Relaxed structures: Fm-3m K2Te(110) on F-43m BeS(110)

1 cell of K2Te(110) on 3 of BeS(110), with [1-10] along [1-1-2]; the film is strained by +3.6% and +3.6% in the plane and −2.7% along its normal. The learned potential PET-MAD placed the film on the substrate, for up to three pairs of terminations. DFT then relaxed up to 6 Å on each side of the interface, with the rest of the substrate held and the rest of the film rigid, and the same atoms of each slab alone.

The interface (33 Be, 14 K, 33 S and 7 Te atoms), relaxed in r2SCAN+rVV10:
87
Lattice="3.4399 4.8647 0 -6.8798 4.8647 0 0 0 50.4" pbc="T T F"
S -1.722 3.59 7.13
S 1.717 3.59 7.13
S -1.722 8.455 7.13
Be -3.442 4.526 7.621
Be -0.002 4.526 7.621
Be -3.442 9.39 7.621
S 0.002 1.22 8.938
Be -1.718 2.434 8.88
Be 1.722 2.434 8.88
S -3.438 6.085 8.938
S 0.002 6.085 8.938
Be -1.718 7.299 8.88
S -1.719 3.641 10.636
S 1.72 3.641 10.636
S -1.719 8.506 10.636
Be -3.439 4.861 10.666
Be 0.001 4.861 10.666
Be -3.439 9.726 10.666
S 0 1.216 12.36
Be -1.72 2.432 12.36
Be 1.72 2.432 12.36
S -3.44 6.081 12.36
S 0 6.081 12.36
Be -1.72 7.297 12.36
Be 0 0 14.079
S -5.16 3.649 14.079
S -1.72 3.648 14.079
S 1.72 3.648 14.079
Be -3.44 4.865 14.079
Be 0 4.865 14.079
S 0 1.216 15.799
Be -1.72 2.432 15.799
Be 1.72 2.432 15.799
S -3.44 6.081 15.799
S 0 6.081 15.799
Be -1.72 7.297 15.799
Be 0 0 17.519
S -5.16 3.648 17.519
S -1.72 3.648 17.519
S 1.72 3.648 17.519
Be -3.44 4.865 17.519
Be 0 4.865 17.519
S 0 1.216 19.239
Be -1.72 2.432 19.239
Be 1.72 2.432 19.239
S -3.44 6.081 19.239
S 0 6.081 19.239
Be -1.72 7.297 19.239
S 1.72 3.639 20.946
Be -3.441 4.854 20.929
Be 0.009 4.855 20.918
Be -0.007 0.009 20.99
S -1.713 3.638 20.964
S -1.726 8.511 20.953
S 0.007 6.107 22.627
S 0.005 1.188 22.742
Be -1.676 2.41 22.719
Be 1.685 2.427 22.691
S -3.452 6.088 22.658
Be -1.732 7.311 22.7
Be -3.455 4.484 23.902
Be 0.006 4.527 23.871
S 1.706 3.611 24.382
S -1.699 8.43 24.442
S -1.716 3.646 24.46
Be -3.438 9.679 24.537
K -3.508 6.732 26.545
Te -0.041 0.706 26.891
K 0.178 4.11 27.083
K -1.941 1.965 29.522
K -5.197 4.263 29.518
Te -1.852 5.548 29.477
Te -0.142 0.691 32.266
K -0.114 4.318 32.266
K -3.608 6.794 32.266
K -1.888 1.929 35.064
K -5.274 4.318 35.064
Te -1.862 5.555 35.064
Te -0.142 0.691 37.862
K -0.114 4.318 37.862
K -3.608 6.794 37.862
K -1.918 1.948 40.588
K -5.245 4.3 40.591
Te -1.866 5.558 40.71
Te -0.147 0.69 43.239
K 0.054 4.198 43.316
K -3.781 6.919 43.317

The strained slab of Fm-3m K2Te(110) alone (14 K and 7 Te atoms), relaxed in r2SCAN+rVV10:
21
Lattice="3.4399 4.8647 0 -6.8798 4.8647 0 0 0 30.24" pbc="T T F"
Te -0.138 0.684 6.946
K 0.062 4.192 6.867
K -3.774 6.911 6.867
Te -1.857 5.552 9.475
K -1.912 1.941 9.596
K -5.237 4.292 9.592
Te -0.134 0.683 12.321
K -0.107 4.31 12.322
K -3.6 6.786 12.322
K -1.88 1.921 15.12
K -5.267 4.31 15.12
Te -1.854 5.547 15.119
Te -0.134 0.683 17.917
K -0.107 4.31 17.918
K -3.6 6.786 17.918
K -1.911 1.94 20.643
K -5.238 4.292 20.647
Te -1.859 5.55 20.766
Te -0.139 0.682 23.294
K 0.061 4.19 23.372
K -3.774 6.911 23.373
